Relaxed surfaces of TlScTe2 (R-3m)

Miller indices refer to the conventional cell with roughly a = 4.2 Å, c = 24.6 Å. A slab's termination, or an adsorbate's site, needn't be the most stable one. Unless it was free, the lattice is the bulk crystal's, which may come from another functional.

A (0001) slab (4 Sc, 8 Te and 4 Tl atoms), relaxed in r2SCAN:
16
Lattice="4.26 0 0 0 7.3786 0 0 0 31.1186" pbc="T T F"
Tl 0 0.041 7.844
Te 0 2.49 9.852
Te 2.13 6.12 9.851
Sc 2.13 1.241 11.45
Sc 0 4.899 11.546
Te 0 7.377 13.124
Te 2.13 3.683 13.156
Tl 2.13 6.176 15.497
Tl 0 2.432 15.621
Te 2.13 1.231 17.994
Te 0 4.925 17.963
Sc 2.13 3.709 19.573
Sc 0 7.367 19.668
Te 0 2.488 21.267
Te 2.13 6.118 21.267
Tl 2.13 1.188 23.274

A (0001) slab (2 Sc, 4 Te and 2 Tl atoms), relaxed in r2SCAN with the first 3 atoms held:
8
Lattice="4.26 0 0 -2.13 3.6893 0 0 0 28.7046" pbc="T T F"
Tl 0 0 13.145
Te 0 2.46 15.559
Sc 2.13 1.23 17.2
Te 0 0 7.759
Sc 0 2.46 9.255
Te 2.13 1.23 11.019
Te 0 0 18.939
Tl 0 2.46 21.117

A (10-14) slab (5 Sc, 10 Te and 5 Tl atoms), relaxed in r2SCAN:
20
Lattice="4.26 0 0 0 9.4846 0 0 0 27.9184" pbc="T T F"
Te 0 6.465 7.429
Tl 2.13 3.698 7.594
Te 0 0.931 7.79
Sc 2.13 8.38 7.959
Tl 0 5.764 10.679
Te 2.13 8.416 10.745
Sc 0 1.016 10.757
Te 2.13 3.033 10.946
Te 0 0.815 13.707
Sc 2.13 2.829 13.959
Tl 2.13 7.571 13.959
Te 0 4.842 14.211
Te 2.13 2.625 16.972
Sc 0 4.642 17.162
Te 2.13 6.726 17.173
Tl 0 9.378 17.239
Sc 2.13 6.763 19.959
Te 0 4.727 20.128
Tl 2.13 1.96 20.324
Te 0 8.677 20.489

A (10-17) slab (12 Sc, 24 Te and 12 Tl atoms), relaxed in r2SCAN:
48
Lattice="8.52 0 0 -2.13 11.8264 0 0 0 30.0783" pbc="T T F"
Tl 6.387 11.408 7.662
Te 0.009 9.149 8.372
Te 4.254 9.143 8.371
Te 0.002 5.249 9.005
Te 4.259 5.255 9.012
Sc 2.126 7.218 9.047
Sc 6.396 7.262 9.058
Tl 2.156 2.77 9.932
Tl 6.364 2.746 9.988
Te 4.26 0.141 10.849
Te 0 0.153 10.868
Sc 0.014 10 11.227
Sc 4.247 9.998 11.222
Te 2.13 7.957 11.731
Te 6.391 7.977 11.746
Tl -0.007 5.375 12.384
Tl 4.267 5.384 12.395
Te 2.127 2.822 13.39
Te 6.393 2.824 13.409
Sc 4.266 0.789 13.728
Sc -0.006 0.803 13.797
Te -0.002 10.621 14.108
Te 4.263 10.616 14.108
Tl 2.123 8.052 15.037
Tl 6.397 8.061 15.042
Te 0.002 5.492 15.97
Te 4.257 5.496 15.97
Sc 2.136 3.483 16.282
Sc 6.384 3.497 16.351
Te 0.003 1.463 16.688
Te 4.257 1.462 16.669
Tl 0.007 10.738 17.695
Tl 4.253 10.728 17.684
Te 2.129 8.135 18.332
Te 6.39 8.155 18.347
Sc -0.014 6.112 18.851
Sc 4.273 6.114 18.856
Te 2.13 4.133 19.21
Te 6.39 4.145 19.229
Tl -0.026 1.516 20.146
Tl 4.287 1.54 20.091
Sc 2.124 8.851 21.021
Sc 6.395 8.895 21.031
Te -0.002 10.863 21.073
Te 4.261 10.857 21.066
Te -0.009 6.963 21.706
Te 4.266 6.969 21.707
Tl 2.133 4.704 22.417
